Relaxed structures: R3c LiTaO3(11-20) on P42/mnm GeO2(100)

1 cell of LiTaO3(11-20) on 3 of GeO2(100), with [1-10-1] along [01-1]; the film is strained by −2.6% and −4.1% in the plane and +2.0% along its normal. The learned potential PET-MAD placed the film on the substrate, for up to three pairs of terminations. DFT then relaxed up to 6 Å on each side of the interface, with the rest of the substrate held and the rest of the film rigid, and the same atoms of each slab alone.

The interface (24 Ge, 16 Li, 96 O and 16 Ta atoms), relaxed in r2SCAN+rVV10:
152
Lattice="2.8753 4.3996 0 -5.7505 4.3996 0 0 0 51.2" pbc="T T F"
O -0.001 1.603 6.581
O -2.876 6.002 6.581
O -0.001 6.002 6.581
Ge -1.438 2.125 7.553
Ge -4.314 6.524 7.553
Ge -1.438 6.524 7.553
O -2.875 3.203 8.323
O 0 3.203 8.323
O -2.875 7.603 8.323
O -4.313 5.323 8.937
O -1.438 5.323 8.937
O 1.438 5.323 8.937
Ge 0 0.002 9.751
Ge -2.875 4.402 9.751
Ge 0 4.402 9.751
O -4.312 3.545 10.596
O -1.437 3.545 10.596
O 1.438 3.545 10.596
O 0 1.345 11.103
O -2.875 5.744 11.103
O 0 5.744 11.103
Ge -1.438 2.2 11.954
Ge 1.438 2.2 11.954
Ge -1.438 6.599 11.954
O -2.875 3.056 12.81
O 0 3.056 12.81
O -2.875 7.455 12.81
O -4.313 5.255 13.298
O -1.438 5.255 13.298
O 1.438 5.255 13.298
Ge 0 0 14.154
Ge -2.875 4.4 14.154
Ge 0 4.4 14.154
O -4.313 3.544 15.01
O -1.438 3.544 15.01
O 1.438 3.544 15.01
O 0 1.344 15.498
O -2.875 5.744 15.498
O 0 5.744 15.498
Ge -1.438 2.2 16.354
Ge 1.438 2.2 16.354
Ge -1.438 6.599 16.354
O -2.875 3.056 17.209
O 0 3.056 17.209
O -2.875 7.455 17.209
O -4.313 5.255 17.698
O -1.438 5.255 17.698
O 1.438 5.255 17.698
Ge 0 0 18.554
Ge -2.875 4.4 18.554
Ge 0 4.4 18.554
O -4.312 3.533 19.398
O -1.44 3.545 19.399
O 1.439 3.539 19.396
O -0.003 1.344 19.896
O -2.879 5.718 19.918
O 0.006 5.744 19.914
Ge -1.433 6.586 20.745
Ge -1.426 2.226 20.759
Ge 1.419 2.2 20.755
O -2.881 3.085 21.604
O -0.001 3.118 21.568
O -2.871 7.454 21.554
O -4.352 5.284 22.133
O 1.466 5.338 22.123
O -1.427 5.304 22.169
Ge -2.89 4.413 22.927
Ge -2.918 8.71 22.91
Ge 0.052 4.429 22.999
O 1.438 3.486 23.722
O -4.365 3.511 23.818
O -1.405 3.507 23.809
O -2.972 5.47 24.468
O 0.131 5.589 24.482
O -0.029 1.125 24.659
Li -1.494 6.329 25.133
Ta -1.486 2.335 25.391
Li 1.387 3.854 25.541
Ta -4.262 4.701 25.615
O -2.959 3.326 26.162
O -2.694 7.745 26.373
O -0.166 3.296 26.495
O 1.321 5.509 26.999
O -4.187 5.591 27.248
O -1.527 5.516 27.382
Li -0.074 1.794 28.087
Li -2.831 3.947 28.076
Ta 0.007 4.609 28.052
Ta -2.808 6.862 28.084
O 1.415 3.37 28.775
O -1.26 3.328 28.993
O -4.369 3.357 29.1
O 0.18 5.544 29.738
O -2.971 5.574 29.679
O -0.033 1.143 29.973
Ta -1.405 2.434 30.675
Li 1.442 3.962 30.686
Ta -4.28 4.634 30.699
Li -1.433 6.162 30.691
O -2.91 3.343 31.401
O -2.691 7.737 31.601
O -0.088 3.336 31.714
O 1.351 5.533 32.265
O -4.131 5.539 32.38
O -1.471 5.543 32.581
Li 0.005 1.762 33.298
Li -2.871 3.962 33.294
Ta 0.033 4.634 33.306
Ta -2.843 6.834 33.282
O 1.403 3.343 34.008
O -1.254 3.337 34.209
O -1.526 7.735 34.322
O -2.962 5.533 34.873
O 0.182 5.539 34.987
O -0.033 1.143 35.188
Ta -1.405 2.434 35.89
Li 1.442 3.962 35.901
Ta -4.28 4.634 35.914
Li -1.433 6.162 35.906
O -2.91 3.343 36.616
O -2.691 7.737 36.816
O -0.088 3.336 36.929
O 1.351 5.533 37.48
O -4.131 5.539 37.594
O -1.471 5.543 37.795
Li 0.005 1.762 38.513
Li -2.871 3.962 38.508
Ta 0.033 4.634 38.521
Ta -2.843 6.834 38.497
O 1.403 3.343 39.223
O -1.242 3.323 39.425
O -1.559 7.769 39.556
O -2.928 5.565 40.114
O 0.128 5.584 40.177
O -0.022 1.112 40.442
Li -1.438 6.353 40.953
Ta -1.457 2.35 41.112
Li 1.564 3.947 41.068
Ta -4.2 4.751 41.23
O -2.86 3.412 41.877
O -0.047 3.408 41.989
O -2.562 7.709 42.053
O 1.278 5.529 42.635
O -4.139 5.71 42.841
Ta 0.029 4.219 43.672
O -1.506 5.406 43.779
Ta -2.65 7.016 43.779
Li -0.143 1.209 43.988
Li -2.617 3.64 43.96
O -0.901 2.909 44.527
O -4.299 3.585 44.639
O 1.678 3.688 44.555

The strained slab of R3c LiTaO3(11-20) alone (16 Li, 48 O and 16 Ta atoms), relaxed in r2SCAN+rVV10:
80
Lattice="2.8753 4.3996 0 -5.7505 4.3996 0 0 0 33.6" pbc="T T F"
O 0.231 1.477 6.843
O -2.874 5.796 6.753
O 0.535 5.093 6.87
Li 1.294 3.392 7.382
Li -1.181 5.827 7.404
O -2.949 3.203 7.591
Ta -4.091 4.815 7.609
Ta -1.42 2.008 7.723
O -2.695 7.913 8.554
O -0.166 3.315 8.759
O -4.002 5.509 9.336
O -1.498 1.207 9.411
O -1.427 5.604 9.52
Ta -2.763 6.946 10.16
Li 0.119 1.732 10.319
Ta -0.023 4.539 10.283
Li -2.88 4.15 10.448
O 1.414 3.304 10.948
O -1.315 3.379 11.22
O -4.367 3.357 11.284
O -3 5.565 11.84
O 0.195 5.51 11.976
O -0.036 1.135 12.175
Ta -1.408 2.426 12.876
Li 1.44 3.954 12.888
Ta -4.282 4.626 12.9
Li -1.435 6.153 12.892
O -2.912 3.334 13.602
O -2.694 7.729 13.803
O -0.091 3.327 13.916
O 1.348 5.525 14.467
O -4.133 5.53 14.581
O -1.474 5.534 14.782
Li 0.002 1.754 15.5
Li -2.873 3.954 15.495
Ta 0.031 4.626 15.508
Ta -2.845 6.825 15.484
O 1.4 3.334 16.21
O -1.256 3.329 16.41
O -1.528 7.727 16.523
O -2.965 5.525 17.074
O 0.18 5.53 17.188
O -0.036 1.135 17.389
Ta -1.408 2.426 18.091
Li 1.44 3.954 18.102
Ta -4.282 4.626 18.115
Li -1.435 6.153 18.107
O -2.912 3.334 18.817
O -2.694 7.729 19.017
O -0.091 3.327 19.13
O 1.348 5.525 19.681
O -4.133 5.53 19.796
O -1.474 5.534 19.997
Li 0.002 1.754 20.715
Li -2.873 3.954 20.71
Ta 0.031 4.626 20.723
Ta -2.845 6.825 20.698
O 1.4 3.334 21.424
O -1.244 3.315 21.627
O -1.561 7.761 21.758
O -2.93 5.556 22.315
O 0.125 5.576 22.379
O -0.024 1.103 22.644
Li -1.44 6.345 23.154
Ta -1.459 2.341 23.313
Li 1.561 3.938 23.269
Ta -4.203 4.742 23.431
O -2.863 3.404 24.078
O -0.049 3.4 24.19
O -2.565 7.7 24.255
O 1.276 5.521 24.837
O -4.141 5.701 25.042
Ta 0.027 4.21 25.873
O -1.509 5.398 25.981
Ta -2.652 7.008 25.98
Li -0.145 1.2 26.189
Li -2.62 3.632 26.162
O -0.903 2.901 26.729
O -4.302 3.576 26.84
O 1.675 3.68 26.756

The interface (24 Ge, 16 Li, 96 O and 16 Ta atoms), relaxed in r2SCAN+rVV10:
152
Lattice="2.8753 4.3996 0 -5.7505 4.3996 0 0 0 51.84" pbc="T T F"
O -0.001 1.603 6.729
O -2.876 6.002 6.729
O -0.001 6.002 6.729
Ge -1.438 2.125 7.702
Ge -4.314 6.524 7.702
Ge -1.438 6.524 7.702
O -2.875 3.203 8.472
O 0 3.203 8.472
O -2.875 7.603 8.472
O -4.313 5.323 9.086
O -1.438 5.323 9.086
O 1.438 5.323 9.086
Ge 0 0.002 9.9
Ge -2.875 4.402 9.9
Ge 0 4.402 9.9
O -4.312 3.545 10.745
O -1.437 3.545 10.745
O 1.438 3.545 10.745
O 0 1.345 11.252
O -2.875 5.744 11.252
O 0 5.744 11.252
Ge -1.438 2.2 12.103
Ge 1.438 2.2 12.103
Ge -1.438 6.599 12.103
O -2.875 3.056 12.959
O 0 3.056 12.959
O -2.875 7.455 12.959
O -4.313 5.255 13.447
O -1.438 5.255 13.447
O 1.438 5.255 13.447
Ge 0 0 14.303
Ge -2.875 4.4 14.303
Ge 0 4.4 14.303
O -4.313 3.544 15.158
O -1.438 3.544 15.158
O 1.438 3.544 15.158
O 0 1.344 15.647
O -2.875 5.744 15.647
O 0 5.744 15.647
Ge -1.438 2.2 16.503
Ge 1.438 2.2 16.503
Ge -1.438 6.599 16.503
O -2.875 3.056 17.358
O 0 3.056 17.358
O -2.875 7.455 17.358
O -4.313 5.255 17.847
O -1.438 5.255 17.847
O 1.438 5.255 17.847
Ge 0 0 18.702
Ge -2.875 4.4 18.702
Ge 0 4.4 18.702
O -1.436 3.536 19.544
O 1.433 3.532 19.536
O -4.31 3.552 19.558
O 0.002 1.32 20.058
O -2.858 5.741 20.062
O -0.018 5.745 20.058
Ge -1.457 2.193 20.881
Ge -4.292 6.575 20.883
Ge -1.438 6.648 20.941
O 0.015 3.039 21.695
O -2.85 3.122 21.743
O -2.913 7.521 21.724
O -4.28 5.306 22.322
O 1.4 5.309 22.263
O -1.422 5.366 22.314
Ge -0.006 4.299 22.984
Ge -0.001 0.049 23.119
Ge -2.832 4.398 23.177
O -1.324 3.613 23.95
O -1.569 7.721 23.856
O 1.388 3.716 24.064
O -0.033 1.271 24.536
O -3.106 5.015 24.901
O 0.014 5.991 25.132
Li -4.224 6.53 25.242
Li -1.284 4.543 25.695
Ta -3.866 3.198 25.752
Ta 1.603 5.113 25.85
O -2.688 8.16 26.357
O 0.411 3.754 26.624
O -2.551 3.782 26.97
O -1.321 6.213 27.329
O -0.985 1.61 27.46
O -4.09 5.962 27.696
Li -5.378 4.415 28.337
Li -2.594 2.34 28.397
Ta 0.381 2.923 28.375
Ta -2.484 5.198 28.402
O -1.102 3.893 29.089
O -3.798 3.877 29.345
O 1.684 3.856 29.377
O 0.216 1.68 29.973
O -2.37 6.06 30.105
O 0.297 6.061 30.29
Li -1.102 4.48 31.002
Ta 1.801 5.152 31.015
Li -3.978 6.68 31.007
Ta -1.075 7.352 30.991
O -2.579 8.26 31.717
O 0.515 3.855 31.917
O -2.633 3.853 32.03
O -1.194 6.051 32.581
O -0.925 1.657 32.696
O -4.016 6.061 32.897
Li -2.54 2.28 33.615
Ta 0.363 2.952 33.599
Li -5.415 4.48 33.61
Ta -2.511 5.152 33.623
O -1.142 3.861 34.325
O -3.798 3.855 34.525
O 1.68 3.853 34.638
O 0.244 1.651 35.189
O -2.363 6.056 35.303
O 0.297 6.061 35.504
Li -1.102 4.48 36.217
Ta 1.801 5.152 36.23
Li -3.978 6.68 36.222
Ta -1.075 7.352 36.206
O -2.579 8.26 36.932
O 0.515 3.855 37.132
O -2.633 3.853 37.245
O -1.194 6.051 37.796
O -0.925 1.657 37.911
O -4.016 6.061 38.111
Li -2.54 2.28 38.829
Ta 0.363 2.952 38.813
Li -5.415 4.48 38.825
Ta -2.511 5.152 38.837
O -1.142 3.861 39.539
O -3.81 3.859 39.737
O 1.653 3.861 39.864
O 0.265 1.637 40.434
O -2.377 6.073 40.483
O 0.336 6.091 40.746
Li -3.955 6.805 41.268
Ta -1.061 7.381 41.413
Li -1.163 4.445 41.467
Ta 1.836 5.178 41.502
O -2.651 8.15 42.196
O 0.537 3.76 42.374
O -2.826 3.953 42.571
O -1.146 5.889 42.812
O -0.978 1.695 43.125
Li -2.609 2.366 44.025
Ta 0.358 3.054 44.089
Ta -2.281 5.383 44.203
O -4.209 5.816 44.219
Li -5.359 4.157 44.351
O -1.343 3.802 44.837
O 1.488 4.091 44.986
O -1.665 6.805 45.114

The strained slab of R3c LiTaO3(11-20) alone (16 Li, 48 O and 16 Ta atoms), relaxed in r2SCAN+rVV10:
80
Lattice="2.8753 4.3996 0 -5.7505 4.3996 0 0 0 33.6" pbc="T T F"
O -3.095 4.6 6.605
O 0.041 1.897 6.722
O 0.088 6.007 6.882
Li -3.914 6.341 7.304
Ta -3.722 3.182 7.521
O -2.772 8.024 7.491
Ta -1.082 0.856 7.622
Li -1.177 4.568 7.655
O 0.453 3.909 8.585
O -2.583 3.702 8.906
O -1.396 6.179 9.142
O -0.901 1.567 9.336
O -4.088 5.958 9.523
Li -2.597 2.251 10.246
Ta 0.398 2.985 10.205
Ta -2.497 5.188 10.297
Li -5.394 4.603 10.445
O -1.101 3.898 10.968
O -3.816 3.888 11.235
O 1.7 3.845 11.279
O 0.214 1.67 11.848
O -2.369 6.061 11.982
O 0.297 6.068 12.176
Li -1.102 4.487 12.889
Ta 1.802 5.159 12.902
Li -3.977 6.687 12.894
Ta -1.074 7.359 12.878
O -2.579 8.267 13.604
O 0.515 3.862 13.804
O -2.632 3.861 13.917
O -1.194 6.058 14.468
O -0.924 1.664 14.583
O -4.015 6.068 14.783
Li -2.54 2.287 15.501
Ta 0.363 2.959 15.485
Li -5.415 4.487 15.496
Ta -2.511 5.159 15.509
O -1.141 3.868 16.211
O -3.798 3.862 16.412
O 1.681 3.861 16.524
O 0.244 1.658 17.076
O -2.362 6.063 17.19
O 0.297 6.068 17.391
Li -1.102 4.487 18.104
Ta 1.802 5.159 18.117
Li -3.977 6.687 18.109
Ta -1.074 7.359 18.093
O -2.579 8.267 18.819
O 0.515 3.862 19.019
O -2.632 3.861 19.132
O -1.194 6.058 19.683
O -0.924 1.664 19.797
O -4.015 6.068 19.998
Li -2.54 2.287 20.716
Ta 0.363 2.959 20.7
Li -5.415 4.487 20.711
Ta -2.511 5.159 20.724
O -1.141 3.868 21.426
O -3.809 3.866 21.624
O 1.654 3.869 21.751
O 0.266 1.645 22.321
O -2.377 6.08 22.37
O 0.337 6.098 22.633
Li -3.955 6.813 23.155
Ta -1.06 7.388 23.3
Li -1.163 4.452 23.354
Ta 1.837 5.185 23.389
O -2.65 8.157 24.082
O 0.538 3.767 24.261
O -2.825 3.96 24.457
O -1.146 5.896 24.699
O -0.978 1.702 25.012
Li -2.609 2.373 25.911
Ta 0.358 3.061 25.975
Ta -2.281 5.391 26.089
O -4.209 5.824 26.106
Li -5.359 4.164 26.238
O -1.342 3.809 26.723
O 1.489 4.098 26.873
O -1.665 6.812 27.001
